Relaxed structures: Fm-3m Al(100) on P-6m2 MoC(10-10)

1 cell of Al(100) on 1 of MoC(10-10), with [01-1] along [0001]; the film is strained by +3.4% and +0.2% in the plane and −1.8% along its normal. The learned potential PET-MAD placed the film on the substrate, for up to three pairs of terminations. DFT then relaxed up to 6 Å on each side of the interface, with the rest of the substrate held and the rest of the film rigid, and the same atoms of each slab alone.

The interface (6 Al, 5 C and 5 Mo atoms), relaxed in r2SCAN+rVV10:
16
Lattice="2.8197 0 0 0 2.9088 0 0 0 35.84" pbc="T T F"
Mo 2.819 2.904 6.829
C 1.408 1.449 7.529
Mo 2.819 1.454 9.254
C 1.405 0 10.097
Mo 0 0 11.773
C 1.41 1.454 12.612
Mo 2.819 1.455 14.293
C 1.41 0.001 15.122
Mo 0.001 0.001 16.788
C 1.411 1.455 17.619
Al 0.002 1.457 19.145
Al 1.414 0.003 21.089
Al 0.006 1.459 23.01
Al 1.417 0.005 24.981
Al 0.004 1.459 26.964
Al 1.413 0.001 28.965

The slab of P-6m2 MoC(10-10) alone (5 C and 5 Mo atoms), relaxed in r2SCAN+rVV10:
10
Lattice="2.8197 0 0 0 2.9088 0 0 0 24" pbc="T T F"
Mo 2.819 2.904 6.746
C 1.408 1.449 7.446
Mo 2.819 1.454 9.17
C 1.405 0 10.013
Mo 0 0 11.689
C 1.41 1.454 12.529
Mo 0 1.454 14.201
C 1.41 0 15.014
Mo 0.001 0 16.724
C 1.41 1.455 17.298

The strained slab of Fm-3m Al(100) alone (6 Al atoms), relaxed in r2SCAN+rVV10:
6
Lattice="2.8197 0 0 0 2.9088 0 0 0 23.04" pbc="T T F"
Al 0.009 1.46 6.621
Al 1.419 0.006 8.563
Al 0.01 1.46 10.469
Al 1.42 0.006 12.516
Al 0.007 1.46 14.499
Al 1.416 0.003 16.5
